Relaxed crystal structures

Fe2SeS2 (R-3m), relaxed in r2SCAN+rVV10:
{"group": "R-3m", "cell": {"a": 3.521, "c": 25.84}, "sites": [["Fe", "6c", 0, 0, 0.4022], ["Se", "3a", 0, 0, 0], ["S", "6c", 0, 0, 0.2233]]}

Fe2SeS2 (Cc), relaxed in r2SCAN+rVV10:
{"group": "Cc", "cell": {"a": 11.137, "b": 6.451, "c": 6.993, "beta": 121.21}, "sites": [["Fe", "4a", 0.043, 0.4164, 0.123], ["Fe", "4a", 0.207, 0.9179, 0.1092], ["Se", "4a", -0.003, 0.0836, -0.0048], ["S", "4a", 0.3336, 0.0871, -0.0171], ["S", "4a", 0.1696, 0.5778, 0.0043]]}

Fe2SeS2 (Pmmn), relaxed in r2SCAN+rVV10:
{"group": "Pmmn", "origin": 1, "cell": {"a": 11.016, "b": 3.653, "c": 5.424}, "sites": [["Fe", "4f", 0.1571, 0, 0.025], ["Se", "2a", 0, 0, 0.2976], ["S", "4f", 0.3305, 0, 0.2302]]}

Fe2SeS2 (C2/m), relaxed in r2SCAN+rVV10:
{"group": "C2/m", "cell": {"a": 15.717, "b": 3.578, "c": 7.03, "beta": 103.13}, "sites": [["Fe", "4i", 0.0835, 0, 0.8018], ["Fe", "4i", 0.3473, 0, 0.6975], ["S", "4i", 0.1684, 0, 0.0946], ["Se", "4i", 0.1733, 0, 0.577], ["S", "4i", 0.5047, 0, 0.2553]]}

Fe2SeS2 (P1), relaxed in r2SCAN+rVV10:
{"group": "P1", "cell": {"a": 5.455, "b": 5.479, "c": 10.403, "alpha": 90.06, "beta": 90.15, "gamma": 90.04}, "sites": [["Fe", "1a", 0, 0, 0], ["Fe", "1a", 0.0014, 0.542, 0.9996], ["Fe", "1a", 0.2591, 0.1895, 0.3525], ["Fe", "1a", 0.2738, 0.6896, 0.6035], ["Fe", "1a", 0.5294, 0.015, 0.9534], ["Fe", "1a", 0.5322, 0.5265, 0.953], ["Fe", "1a", 0.7617, 0.1901, 0.6038], ["Fe", "1a", 0.772, 0.6893, 0.355], ["Se", "1a", 0.2241, 0.7701, 0.8392], ["Se", "1a", 0.3068, 0.2705, 0.1078], ["Se", "1a", 0.7004, 0.7717, 0.1271], ["Se", "1a", 0.8204, 0.2687, 0.8389], ["S", "1a", 0.151, 0.0801, 0.5515], ["S", "1a", 0.1509, 0.8135, 0.2951], ["S", "1a", 0.3809, 0.3135, 0.6613], ["S", "1a", 0.3826, 0.5796, 0.4042], ["S", "1a", 0.6495, 0.0802, 0.4049], ["S", "1a", 0.6546, 0.8145, 0.6613], ["S", "1a", 0.8789, 0.3133, 0.2959], ["S", "1a", 0.8844, 0.5794, 0.553]]}

Fe2SeS2 (P1), relaxed in r2SCAN+rVV10:
{"group": "P1", "cell": {"a": 5.496, "b": 10.941, "c": 14.468, "alpha": 112.13, "beta": 98.06, "gamma": 90.44}, "sites": [["Fe", "1a", 0, 0, 0], ["Fe", "1a", 0.0001, 0.751, 0.0089], ["Fe", "1a", 0.0007, 0.2486, 0.0087], ["Fe", "1a", 0.0736, 0.9794, 0.7128], ["Fe", "1a", 0.0808, 0.4876, 0.728], ["Fe", "1a", 0.1324, 0.2042, 0.4101], ["Fe", "1a", 0.1332, 0.4516, 0.4176], ["Fe", "1a", 0.1363, 0.7029, 0.4119], ["Fe", "1a", 0.1358, 0.9534, 0.4208], ["Fe", "1a", 0.4988, 0.2494, 0.0067], ["Fe", "1a", 0.5013, 0.7518, 0.0092], ["Fe", "1a", 0.5784, 0.7317, 0.7257], ["Fe", "1a", 0.581, 0.2323, 0.7273], ["Fe", "1a", 0.6329, 0.2012, 0.4118], ["Fe", "1a", 0.6369, 0.7016, 0.4144], ["Fe", "1a", 0.9995, 0.4988, 0.9979], ["Se", "1a", 0.2814, 0.4272, 0.1104], ["Se", "1a", 0.2817, 0.9285, 0.1117], ["Se", "1a", 0.3548, 0.2781, 0.3098], ["Se", "1a", 0.3589, 0.78, 0.3132], ["Se", "1a", 0.7792, 0.1736, 0.1083], ["Se", "1a", 0.7827, 0.673, 0.1084], ["Se", "1a", 0.8534, 0.0242, 0.3082], ["Se", "1a", 0.8532, 0.5263, 0.3078], ["S", "1a", 0.2063, 0.8063, 0.7449], ["S", "1a", 0.2143, 0.3073, 0.7515], ["S", "1a", 0.2177, 0.09, 0.9125], ["S", "1a", 0.2212, 0.5926, 0.9137], ["S", "1a", 0.4042, 0.1383, 0.5073], ["S", "1a", 0.408, 0.6323, 0.5063], ["S", "1a", 0.4376, 0.5234, 0.6852], ["S", "1a", 0.4385, 0.0243, 0.68], ["S", "1a", 0.7081, 0.931, 0.7428], ["S", "1a", 0.7137, 0.4339, 0.7487], ["S", "1a", 0.7261, 0.8158, 0.9128], ["S", "1a", 0.7294, 0.3122, 0.911], ["S", "1a", 0.9136, 0.3625, 0.5043], ["S", "1a", 0.92, 0.8622, 0.5088], ["S", "1a", 0.9361, 0.6491, 0.6833], ["S", "1a", 0.9379, 0.1534, 0.6806]]}

Fe2SeS2 (P-1), relaxed in r2SCAN+rVV10:
{"group": "P-1", "cell": {"a": 5.406, "b": 5.448, "c": 45.375, "alpha": 87.81, "beta": 89.87, "gamma": 89.93}, "sites": [["Fe", "1d", 0.5, 0, 0], ["Fe", "1c", 0, 0.5, 0], ["Fe", "2i", -0.0012, 0.9813, 0.0593], ["Fe", "2i", 0.499, 0.4812, 0.0593], ["Fe", "2i", 0.497, 0.9622, 0.1186], ["Fe", "2i", -0.0019, 0.4625, 0.1186], ["Fe", "2i", -0.0075, 0.9507, 0.1779], ["Fe", "2i", 0.5029, 0.449, 0.1773], ["Fe", "2i", 0.2447, 0.5819, 0.257], ["Fe", "2i", 0.2565, 0.0819, 0.2566], ["Fe", "2i", 0.7686, 0.5797, 0.2509], ["Fe", "2i", 0.2524, 0.0392, 0.3766], ["Fe", "2i", 0.2523, 0.5392, 0.3767], ["Fe", "2i", 0.7523, 0.0392, 0.3766], ["Fe", "2i", 0.7523, 0.5392, 0.3766], ["Fe", "2i", 0.25, 0, 0.5], ["Fe", "2i", 0.25, 0.5, 0.5], ["S", "2i", 0.615, 0.6108, 0.0136], ["S", "2i", 0.8845, 0.1108, 0.0136], ["S", "2i", 0.3839, 0.1007, 0.0457], ["S", "2i", 0.1144, 0.6007, 0.0457], ["S", "2i", 0.6137, 0.8617, 0.073], ["S", "2i", 0.8835, 0.3618, 0.073], ["S", "2i", 0.3827, 0.3509, 0.105], ["S", "2i", 0.1134, 0.851, 0.1051], ["S", "2i", 0.6125, 0.5729, 0.1321], ["S", "2i", 0.8824, 0.073, 0.1323], ["S", "2i", 0.3809, 0.0637, 0.1651], ["S", "2i", 0.1146, 0.5643, 0.165], ["S", "2i", 0.6086, 0.823, 0.1905], ["S", "2i", 0.8844, 0.3254, 0.1904], ["S", "2i", 0.4623, 0.3461, 0.2276], ["S", "2i", 0.0416, 0.8465, 0.2273], ["Se", "2i", 0.5169, 0.8213, 0.2853], ["Se", "2i", 0.9918, 0.3146, 0.2863], ["Se", "2i", 0.5024, 0.2998, 0.3443], ["Se", "2i", 0.0034, 0.7991, 0.3444], ["Se", "2i", 0.5019, 0.7791, 0.4089], ["Se", "2i", 0.0015, 0.2787, 0.4089], ["Se", "2i", 0.5006, 0.2603, 0.4677], ["Se", "2i", 0.0006, 0.7603, 0.4677]]}

Fe2SeS2 (C2/c), relaxed in r2SCAN+rVV10:
{"group": "C2/c", "cell": {"a": 9.998, "b": 10.003, "c": 15.815, "beta": 108.22}, "sites": [["Fe", "4c", 0.25, 0.25, 0], ["Fe", "4e", 0, 0.6232, 0.25], ["Fe", "8f", 0.0829, 0.2622, 0.1566], ["Fe", "8f", 0.1565, 0.121, 0.5725], ["Fe", "8f", 0.186, 0.0046, 0.8442], ["Se", "8f", 0.0785, 0.0057, 0.1715], ["Se", "8f", 0.1648, 0.2482, 0.3318], ["S", "8f", 0.0107, 0.254, 0.0035], ["S", "8f", 0.0876, 0.4959, 0.1682], ["S", "8f", 0.1716, 0.2472, 0.837], ["S", "8f", 0.2475, 0.4907, 0.0028]]}

Fe2SeS2 (P-1), relaxed in r2SCAN+rVV10:
{"group": "P-1", "cell": {"a": 5.401, "b": 5.561, "c": 45.19, "alpha": 93.22, "beta": 89.92, "gamma": 89.98}, "sites": [["Fe", "1a", 0, 0, 0], ["Fe", "1e", 0.5, 0.5, 0], ["Fe", "2i", -0.0008, 0.3943, 0.0593], ["Fe", "2i", 0.4994, 0.8942, 0.0593], ["Fe", "2i", -0.0018, 0.7893, 0.1186], ["Fe", "2i", 0.4989, 0.289, 0.1186], ["Fe", "2i", -0.0075, 0.1792, 0.1777], ["Fe", "2i", 0.5046, 0.6767, 0.1773], ["Fe", "2i", 0.247, 0.8914, 0.2579], ["Fe", "2i", 0.2552, 0.3914, 0.2572], ["Fe", "2i", 0.7609, 0.8892, 0.2531], ["Fe", "2i", 0.2514, 0.4439, 0.3772], ["Fe", "2i", 0.2515, 0.9439, 0.3772], ["Fe", "2i", 0.7514, 0.4439, 0.3771], ["Fe", "2i", 0.7514, 0.9439, 0.3771], ["Fe", "2i", 0.25, 0, 0.5], ["Fe", "2i", 0.25, 0.5, 0.5], ["S", "2i", 0.6224, 0.8782, 0.0119], ["S", "2i", 0.8773, 0.3782, 0.0119], ["S", "2i", 0.377, 0.5161, 0.0474], ["S", "2i", 0.122, 0.0161, 0.0474], ["S", "2i", 0.6218, 0.2724, 0.0713], ["S", "2i", 0.8765, 0.7724, 0.0713], ["S", "2i", 0.3759, 0.9101, 0.1068], ["S", "2i", 0.1219, 0.4101, 0.1068], ["S", "2i", 0.6202, 0.6653, 0.1306], ["S", "2i", 0.8766, 0.1656, 0.1307], ["S", "2i", 0.3767, 0.2959, 0.1664], ["S", "2i", 0.1213, 0.7956, 0.1664], ["S", "2i", 0.612, 0.0584, 0.1889], ["S", "2i", 0.8837, 0.5589, 0.1886], ["S", "2i", 0.4684, 0.6337, 0.2289], ["S", "2i", 0.0365, 0.1293, 0.2287], ["Se", "2i", 0.5114, 0.1564, 0.2866], ["Se", "2i", 0.993, 0.648, 0.287], ["Se", "2i", 0.5014, 0.6795, 0.3451], ["Se", "2i", 0.0022, 0.1791, 0.3451], ["Se", "2i", 0.5012, 0.2087, 0.4093], ["Se", "2i", 0.0009, 0.7085, 0.4093], ["Se", "2i", 0.5004, 0.7353, 0.4679], ["Se", "2i", 0.0004, 0.2353, 0.4679]]}

Fe2SeS2 (P21/c), relaxed in r2SCAN+rVV10:
{"group": "P2_1/c", "cell": {"a": 13.647, "b": 6.048, "c": 8.617, "beta": 91.31}, "sites": [["Fe", "4e", 0.0233, 0.2501, 0.098], ["Fe", "4e", 0.2155, 0.2481, 0.376], ["Fe", "4e", 0.2513, 0.754, 0.0584], ["Fe", "4e", 0.3871, 0.2075, 0.24], ["Se", "4e", 0.3702, 0.0545, 0.9701], ["Se", "4e", 0.4653, 0.5387, 0.1252], ["S", "4e", 0.0447, 0.0899, 0.3383], ["S", "4e", 0.1163, 0.5618, 0.4812], ["S", "4e", 0.1985, 0.088, 0.6337], ["S", "4e", 0.2839, 0.5937, 0.8003]]}
